Relaxed structures: P6/mmm YCu5(10-10) on R-3m NaErS2(0001)

4 cells of YCu5(10-10) on 6 of NaErS2(0001), with [0001] along [11-20]; the film is strained by +1.8% and −2.4% in the plane and +0.5% along its normal. The learned potential PET-MAD placed the film on the substrate, for up to three pairs of terminations. DFT then relaxed up to 6 Å on each side of the interface, with the rest of the substrate held and the rest of the film rigid, and the same atoms of each slab alone.

The interface (60 Cu, 18 Er, 18 Na, 36 S and 12 Y atoms), relaxed in r2SCAN+rVV10:
144
Lattice="-1.957 3.3896 0 -17.6129 -10.1688 0 0 0 46.08" pbc="T T F"
Na -15.683 -6.795 7.02
Na -9.812 -3.406 7.02
Na -3.941 -0.016 7.02
S -17.61 -7.906 8.438
S -13.707 -7.914 8.383
S -11.739 -4.516 8.438
S -7.836 -4.524 8.383
S -5.868 -1.126 8.438
S -1.965 -1.135 8.383
Er -13.683 -5.642 9.917
Er -7.812 -2.252 9.917
Er -1.941 1.137 9.917
Er -15.677 -9.051 9.972
Er -9.806 -5.661 9.972
Er -3.935 -2.272 9.972
S -15.638 -6.767 11.471
S -11.762 -6.79 11.475
S -9.767 -3.377 11.471
S -5.891 -3.4 11.475
S -3.896 0.013 11.471
S -0.02 -0.011 11.475
Na -17.613 -7.909 13.254
Na -13.699 -7.909 13.254
Na -11.742 -4.519 13.254
Na -7.828 -4.52 13.254
Na -5.871 -1.13 13.254
Na -1.957 -1.13 13.254
S -15.656 -9.039 15.03
S -13.699 -5.649 15.03
S -9.785 -5.649 15.03
S -7.828 -2.26 15.03
S -3.914 -2.26 15.03
S -1.957 1.13 15.03
Er -15.656 -6.779 16.527
Er -11.742 -6.779 16.527
Er -9.785 -3.39 16.527
Er -5.871 -3.39 16.527
Er -3.914 0 16.527
Er 0 0 16.527
S -17.613 -7.909 18.024
S -13.699 -7.909 18.024
S -11.742 -4.519 18.024
S -7.828 -4.52 18.024
S -5.871 -1.13 18.024
S -1.957 -1.13 18.024
Na -15.656 -9.039 19.8
Na -13.699 -5.649 19.8
Na -9.785 -5.649 19.8
Na -7.828 -2.26 19.8
Na -3.914 -2.26 19.8
Na -1.957 1.13 19.8
S -15.615 -6.753 21.418
S -0.114 -0.063 21.439
S -11.678 -6.741 21.562
S -5.876 -3.386 21.716
S -9.723 -3.345 21.709
S -3.951 -0.018 21.767
Er -17.62 -7.911 22.804
Er -13.704 -7.909 22.972
Er -11.713 -4.5 23.025
Er -5.93 -1.157 23.235
Er -1.909 -1.099 23.168
Er -7.8 -4.493 23.291
S -15.721 -9.074 24.211
S -13.809 -5.709 24.517
S -1.762 1.247 24.563
S -11.735 -2.256 24.712
S -3.999 -2.306 24.845
S -7.826 -2.242 24.837
Na -16.132 -7.05 25.803
Na -3.614 0.176 25.946
Na -12.011 -4.675 26.078
Y -9.441 -3.113 27.173
Y -6.025 -1.134 27.37
Y -1.18 1.609 27.722
Cu -6.793 -3.864 27.834
Cu -2.206 -1.252 27.835
Cu -15.515 -8.934 27.866
Cu -11.203 -6.448 27.942
Y -14.223 -5.913 28.012
Cu -3.452 0.292 29.081
Cu -16.549 -7.269 29.193
Cu -11.929 -4.604 29.166
Cu -7.768 -2.181 29.248
Cu -3.494 -1.987 29.838
Cu -16.708 -9.619 29.882
Cu -7.871 -4.506 29.908
Cu -5.638 -3.215 29.865
Cu -1.27 -0.703 29.946
Cu -14.419 -8.295 29.952
Cu -12.219 -7.024 30.022
Cu -10.003 -5.747 29.967
Cu -9.886 -3.415 30.523
Cu -5.557 -0.914 30.492
Cu -1.134 1.634 30.625
Cu -14.33 -5.984 30.754
Cu -4.551 -2.595 32.038
Y -3.354 0.364 32.011
Cu -13.352 -7.678 32.126
Y -16.557 -7.258 32.071
Cu -8.918 -5.117 32.07
Y -12.089 -4.68 32.063
Y -7.721 -2.155 32.062
Cu -0.151 -0.057 32.082
Cu -14.326 -5.981 33.51
Cu -9.923 -3.439 33.51
Cu -5.52 -0.896 33.51
Cu -1.116 1.646 33.51
Cu -16.65 -9.582 34.236
Cu -14.448 -8.311 34.236
Cu -12.247 -7.04 34.236
Cu -10.045 -5.769 34.236
Cu -7.844 -4.497 34.236
Cu -5.642 -3.226 34.236
Cu -3.44 -1.955 34.236
Cu -1.239 -0.684 34.236
Cu -16.529 -7.253 34.932
Cu -12.125 -4.711 34.932
Cu -7.722 -2.168 34.932
Cu -3.319 0.374 34.932
Cu -15.55 -8.947 36.374
Cu -11.146 -6.405 36.374
Y -14.329 -5.981 36.405
Cu -6.743 -3.862 36.374
Y -9.926 -3.439 36.405
Cu -2.34 -1.32 36.374
Y -5.523 -0.896 36.405
Y -1.119 1.646 36.405
Cu -16.531 -7.253 37.939
Cu -12.127 -4.711 37.939
Cu -7.724 -2.169 37.939
Cu -3.321 0.373 37.939
Cu -16.702 -9.613 38.423
Cu -14.404 -8.285 38.427
Cu -12.299 -7.071 38.423
Cu -10.001 -5.743 38.427
Cu -7.895 -4.528 38.423
Cu -5.598 -3.201 38.427
Cu -3.492 -1.986 38.423
Cu -1.194 -0.659 38.427
Cu -14.33 -5.983 39.15
Cu -9.927 -3.44 39.15
Cu -5.524 -0.898 39.15
Cu -1.121 1.644 39.15

The strained slab of P6/mmm YCu5(10-10) alone (60 Cu and 12 Y atoms), relaxed in r2SCAN+rVV10:
72
Lattice="-1.957 3.3896 0 -17.6129 -10.1688 0 0 0 25.6" pbc="T T F"
Cu -15.547 -8.934 7.147
Cu -11.158 -6.4 7.145
Cu -2.308 -1.291 7.142
Y -14.318 -5.966 7.195
Cu -6.741 -3.851 7.162
Y -9.897 -3.417 7.186
Y -5.548 -0.907 7.189
Y -1.121 1.651 7.19
Cu -16.525 -7.239 8.546
Cu -12.112 -4.691 8.536
Cu -3.329 0.38 8.534
Cu -7.722 -2.158 8.569
Cu -16.671 -9.583 9.233
Cu -14.42 -8.283 9.229
Cu -12.265 -7.039 9.237
Cu -10.022 -5.744 9.231
Cu -7.868 -4.501 9.243
Cu -5.615 -3.2 9.24
Cu -3.463 -1.958 9.216
Cu -1.218 -0.661 9.243
Cu -14.328 -5.97 10.007
Cu -9.922 -3.427 10.002
Cu -5.514 -0.883 10.002
Cu -1.11 1.661 10.006
Cu -13.342 -7.661 11.425
Y -16.525 -7.239 11.43
Cu -8.949 -5.125 11.426
Y -12.125 -4.696 11.423
Cu -4.53 -2.574 11.424
Y -7.721 -2.151 11.435
Cu -0.135 -0.037 11.426
Y -3.312 0.388 11.424
Cu -14.323 -5.968 12.857
Cu -9.919 -3.426 12.857
Cu -5.516 -0.883 12.857
Cu -1.113 1.659 12.857
Cu -16.647 -9.569 13.583
Cu -14.445 -8.298 13.583
Cu -12.243 -7.027 13.583
Cu -10.042 -5.756 13.583
Cu -7.84 -4.484 13.583
Cu -5.638 -3.213 13.583
Cu -3.437 -1.942 13.583
Cu -1.235 -0.671 13.583
Cu -16.525 -7.24 14.279
Cu -12.122 -4.698 14.279
Cu -7.719 -2.155 14.279
Cu -3.316 0.387 14.279
Cu -15.546 -8.934 15.722
Cu -11.143 -6.392 15.722
Cu -6.739 -3.849 15.722
Cu -2.336 -1.307 15.722
Y -14.326 -5.968 15.752
Y -9.922 -3.426 15.752
Y -5.519 -0.883 15.752
Y -1.116 1.659 15.752
Cu -16.527 -7.24 17.286
Cu -12.124 -4.698 17.286
Cu -7.721 -2.156 17.286
Cu -3.318 0.386 17.286
Cu -16.698 -9.6 17.77
Cu -14.401 -8.272 17.774
Cu -12.295 -7.058 17.77
Cu -9.998 -5.73 17.774
Cu -7.892 -4.515 17.77
Cu -5.594 -3.188 17.774
Cu -3.489 -1.973 17.77
Cu -1.191 -0.646 17.774
Cu -14.327 -5.97 18.497
Cu -9.924 -3.427 18.497
Cu -5.521 -0.885 18.497
Cu -1.117 1.657 18.497

The interface (60 Cu, 18 Er, 18 Na, 36 S and 12 Y atoms), relaxed in r2SCAN+rVV10:
144
Lattice="-1.957 3.3896 0 -17.6129 -10.1688 0 0 0 44.8" pbc="T T F"
Na -15.683 -6.795 6.513
Na -9.812 -3.406 6.513
Na -3.941 -0.016 6.513
S -17.61 -7.906 7.931
S -13.707 -7.914 7.876
S -11.739 -4.516 7.931
S -7.836 -4.524 7.876
S -5.868 -1.126 7.931
S -1.965 -1.135 7.876
Er -13.683 -5.642 9.41
Er -7.812 -2.252 9.41
Er -1.941 1.137 9.41
Er -15.677 -9.051 9.465
Er -9.806 -5.661 9.465
Er -3.935 -2.272 9.465
S -15.638 -6.767 10.964
S -11.762 -6.79 10.968
S -9.767 -3.377 10.964
S -5.891 -3.4 10.968
S -3.896 0.013 10.964
S -0.02 -0.011 10.968
Na -17.613 -7.909 12.747
Na -13.699 -7.909 12.747
Na -11.742 -4.519 12.747
Na -7.828 -4.52 12.747
Na -5.871 -1.13 12.747
Na -1.957 -1.13 12.747
S -15.656 -9.039 14.523
S -13.699 -5.649 14.523
S -9.785 -5.649 14.523
S -7.828 -2.26 14.523
S -3.914 -2.26 14.523
S -1.957 1.13 14.523
Er -15.656 -6.779 16.02
Er -11.742 -6.779 16.02
Er -9.785 -3.39 16.02
Er -5.871 -3.39 16.02
Er -3.914 0 16.02
Er 0 0 16.02
S -17.613 -7.909 17.517
S -13.699 -7.909 17.517
S -11.742 -4.519 17.517
S -7.828 -4.52 17.517
S -5.871 -1.13 17.517
S -1.957 -1.13 17.517
Na -15.656 -9.039 19.293
Na -13.699 -5.649 19.293
Na -9.785 -5.649 19.293
Na -7.828 -2.26 19.293
Na -3.914 -2.26 19.293
Na -1.957 1.13 19.293
S -11.731 -6.765 21.018
S -5.919 -3.413 20.959
S -3.887 0.022 21.026
S -9.772 -3.379 21.065
S -17.565 -10.128 21.217
S -15.723 -6.806 21.176
Er -5.907 -1.144 22.411
Er -13.648 -7.867 22.544
Er -11.723 -4.5 22.517
Er -7.8 -4.5 22.565
Er -1.964 -1.125 22.592
Er -17.677 -7.931 22.786
S -4.015 -2.309 23.874
S -13.589 -5.575 23.956
S -7.781 -2.232 24.009
S -9.831 -5.665 24.1
S -2.057 1.081 24.167
S -15.632 -9.001 24.307
Na -15.354 -6.573 25.362
Na -9.71 -3.337 25.434
Na -4.289 -0.202 25.358
Cu -10.784 -6.158 26.701
Cu -15.506 -8.897 26.832
Cu -6.52 -3.682 26.906
Cu -2.085 -1.137 27.058
Cu -12.984 -5.169 27.576
Cu -1.989 1.177 27.618
Cu -17.408 -7.731 27.733
Cu -6.418 -1.366 27.703
Cu -10.913 -3.967 27.813
Cu -8.501 -2.568 27.814
Cu -15.353 -6.538 27.909
Cu -4.073 -0.017 27.945
Cu -13.171 -7.537 28.115
Cu -8.722 -4.959 28.13
Cu -4.289 -2.399 28.139
Cu -17.548 -10.067 28.21
Y -15.357 -8.798 29.742
Y -10.972 -6.261 29.656
Y -6.515 -3.684 29.724
Cu -18.542 -8.376 29.779
Cu -14.06 -5.786 29.764
Cu -9.718 -3.276 29.792
Y -2.105 -1.141 29.799
Cu -5.343 -0.75 29.811
Cu -17.535 -10.052 31.233
Cu -13.141 -7.514 31.22
Cu -8.747 -4.976 31.219
Cu -4.334 -2.428 31.244
Cu -17.423 -7.726 31.933
Cu -15.221 -6.455 31.933
Cu -13.019 -5.184 31.933
Cu -10.818 -3.913 31.933
Cu -8.616 -2.641 31.933
Cu -6.414 -1.37 31.933
Cu -4.213 -0.099 31.933
Cu -2.011 1.172 31.933
Cu -15.343 -8.785 32.659
Cu -10.94 -6.243 32.659
Cu -6.536 -3.701 32.659
Cu -2.133 -1.159 32.659
Y -17.546 -10.056 34.075
Y -13.143 -7.514 34.075
Cu -16.321 -7.09 34.078
Y -8.74 -4.971 34.075
Cu -11.918 -4.548 34.078
Y -4.336 -2.429 34.075
Cu -7.515 -2.005 34.078
Cu -3.112 0.537 34.078
Cu -15.345 -8.787 35.498
Cu -10.942 -6.244 35.498
Cu -6.539 -3.702 35.498
Cu -2.135 -1.16 35.498
Cu -17.417 -7.723 36.246
Cu -15.232 -6.461 36.25
Cu -13.013 -5.181 36.246
Cu -10.829 -3.919 36.25
Cu -8.61 -2.638 36.246
Cu -6.425 -1.377 36.25
Cu -4.207 -0.096 36.246
Cu -2.022 1.166 36.25
Cu -17.545 -10.057 36.946
Cu -13.142 -7.515 36.946
Cu -8.739 -4.973 36.946
Cu -4.336 -2.431 36.946
Y -15.344 -8.792 38.298
Y -10.941 -6.25 38.298
Y -6.537 -3.708 38.298
Y -2.134 -1.166 38.298
Cu -18.526 -8.362 38.356
Cu -14.123 -5.82 38.356
Cu -9.72 -3.277 38.356
Cu -5.316 -0.735 38.356

The strained slab of P6/mmm YCu5(10-10) alone (60 Cu and 12 Y atoms), relaxed in r2SCAN+rVV10:
72
Lattice="-1.957 3.3896 0 -17.6129 -10.1688 0 0 0 25.6" pbc="T T F"
Cu -15.35 -8.775 7.154
Cu -10.945 -6.232 7.155
Cu -6.542 -3.69 7.154
Cu -2.139 -1.148 7.155
Cu -17.386 -7.69 7.848
Cu -12.982 -5.148 7.849
Cu -8.578 -2.606 7.85
Cu -4.175 -0.064 7.849
Cu -15.271 -6.469 7.851
Cu -10.868 -3.927 7.852
Cu -6.463 -1.385 7.851
Cu -2.061 1.157 7.851
Cu -17.55 -10.046 8.294
Cu -13.147 -7.503 8.3
Cu -8.744 -4.962 8.295
Cu -4.34 -2.42 8.295
Y -15.351 -8.769 9.879
Cu -18.525 -8.351 9.909
Y -10.945 -6.227 9.879
Cu -14.123 -5.809 9.91
Y -6.54 -3.69 9.879
Cu -9.718 -3.267 9.909
Y -2.138 -1.146 9.879
Cu -5.316 -0.725 9.909
Cu -17.545 -10.047 11.358
Cu -13.142 -7.504 11.357
Cu -8.738 -4.962 11.358
Cu -4.335 -2.42 11.358
Cu -17.422 -7.716 12.062
Cu -15.22 -6.445 12.061
Cu -13.018 -5.174 12.062
Cu -10.817 -3.903 12.061
Cu -8.615 -2.632 12.062
Cu -6.413 -1.361 12.061
Cu -4.212 -0.089 12.062
Cu -2.01 1.182 12.061
Cu -15.342 -8.776 12.788
Cu -10.939 -6.233 12.788
Cu -6.535 -3.691 12.788
Cu -2.132 -1.149 12.788
Y -17.545 -10.046 14.204
Y -13.142 -7.504 14.204
Cu -16.32 -7.08 14.207
Y -8.739 -4.962 14.204
Cu -11.917 -4.538 14.207
Y -4.335 -2.419 14.204
Cu -7.514 -1.996 14.207
Cu -3.111 0.547 14.207
Cu -15.344 -8.777 15.627
Cu -10.941 -6.234 15.627
Cu -6.538 -3.692 15.627
Cu -2.135 -1.15 15.627
Cu -17.416 -7.713 16.375
Cu -15.231 -6.451 16.378
Cu -13.013 -5.171 16.375
Cu -10.828 -3.909 16.378
Cu -8.609 -2.628 16.375
Cu -6.424 -1.367 16.378
Cu -4.206 -0.086 16.375
Cu -2.021 1.175 16.378
Cu -17.544 -10.047 17.074
Cu -13.141 -7.505 17.074
Cu -8.738 -4.963 17.074
Cu -4.335 -2.421 17.074
Y -15.343 -8.782 18.426
Y -10.94 -6.24 18.426
Y -6.537 -3.698 18.426
Y -2.133 -1.156 18.426
Cu -18.525 -8.352 18.485
Cu -14.122 -5.81 18.485
Cu -9.719 -3.268 18.485
Cu -5.316 -0.725 18.485
